Relaxed structures from a DFT study of a free-standing (112) film of 8 cation layers cut from tetragonal (P42/nmc) HfO2; indexed on a 3.6 × 3.6 × 5.2 Å cell, with 1 × (O replaced by 2 Cl) on each face per 36 Å² cell

They can include metastable forms, forms that only their symmetry keeps from distorting, and reference structures, such as a clean host or a free molecule. Many lattices were held, and may come from another functional. Learned potentials proposed many of the starting structures, and made any amorphous part.

A film (4 Cl, 16 Hf and 30 O atoms), relaxed in r2SCAN+rVV10:
50
Lattice="5.0421 0 0 0 7.2123 0 0 0 31" pbc="T T F"
Cl 2.359 0.459 7.017
Cl 1.549 3.637 7.312
O 4.036 5.698 9.044
Hf 2.878 0.205 9.278
Hf 2.763 4.09 9.256
O 3.713 2.203 9.45
O 1.64 5.841 9.495
O 1.347 3.661 10.701
Hf 0.168 5.71 10.785
O 1.498 0.758 10.885
O 4.043 0.168 11.07
Hf 4.961 2.175 11.105
O 3.888 4.168 11.2
O 3.603 2.109 12.634
O 1.134 5.669 12.574
Hf 2.466 0.406 12.772
Hf 2.497 4.022 12.813
O 1.106 2.399 12.95
O 3.529 5.918 13.144
O 1.194 0.284 14.401
O 3.768 3.846 14.443
Hf 4.991 5.86 14.554
O 3.73 0.633 14.747
Hf 5.017 2.221 14.661
O 1.261 4.244 14.737
O 1.252 2.099 16.267
Hf 2.538 4.121 16.342
O 3.826 5.709 16.259
Hf 2.565 0.483 16.451
O 3.787 2.497 16.561
O 1.319 6.059 16.602
O 4.026 0.426 17.862
O 1.408 3.944 18.053
Hf 0.016 2.321 18.192
Hf 0.048 5.937 18.232
O 1.38 0.675 18.43
O 3.954 4.234 18.372
O 3.668 2.175 19.806
Hf 2.594 4.168 19.899
O 3.513 6.175 19.933
O 1.016 5.585 20.119
Hf 2.347 0.633 20.219
O 1.166 2.684 20.303
O 0.873 0.503 21.506
O 3.841 4.141 21.556
Hf 4.792 2.254 21.749
Hf 4.679 6.138 21.725
O 3.519 0.644 21.961
Cl 0.97 2.701 23.691
Cl 0.167 5.881 23.983

A film (4 Cl, 16 Hf and 30 O atoms), relaxed in r2SCAN+rVV10:
50
Lattice="5.0421 0 0 0 7.2123 0 0 0 31.2" pbc="T T F"
Cl 2.174 0.052 6.985
Cl 4.23 4.838 8.387
O 1.047 2.161 9.129
Hf 2.302 0.476 9.299
O 3.475 2.167 9.37
Hf 2.241 3.761 9.526
O 1.597 5.751 9.808
O 4.081 0.012 10.327
Hf 4.842 2.005 10.826
Hf 4.948 5.578 11.027
O 3.588 3.965 11.168
O 1.486 0.801 11.256
O 1.064 3.663 11.252
O 4.092 1.524 12.689
O 1.098 5.814 12.691
O 3.628 5.987 12.822
Hf 2.375 4.139 12.945
Hf 2.34 0.421 13.06
O 1.634 2.349 13.568
O 4.177 3.841 14.005
Hf 4.866 5.776 14.523
Hf 4.863 2.04 14.631
O 1.084 0.226 14.776
O 3.604 0.353 14.907
O 1.667 4.729 14.856
O 1.083 2.382 16.294
O 4.188 5.218 16.345
O 3.605 2.508 16.423
Hf 2.342 0.695 16.57
Hf 2.346 4.17 16.677
O 1.656 6.106 17.196
O 4.157 0.386 17.631
Hf 4.861 2.314 18.14
Hf 4.895 5.807 18.256
O 1.106 3.96 18.378
O 1.573 1.212 18.512
O 3.619 4.132 18.511
O 4.01 1.931 19.945
O 3.584 6.284 19.948
O 1.065 5.983 20.034
Hf 2.427 4.37 20.173
Hf 2.321 0.731 20.376
O 1.56 2.724 20.874
O 4.118 4.197 21.388
Hf 4.761 6.186 21.675
O 0.952 0.569 21.831
Hf 4.822 2.259 21.902
O 3.567 0.574 22.073
Cl 1.706 5.11 22.819
Cl 4.684 2.688 24.215
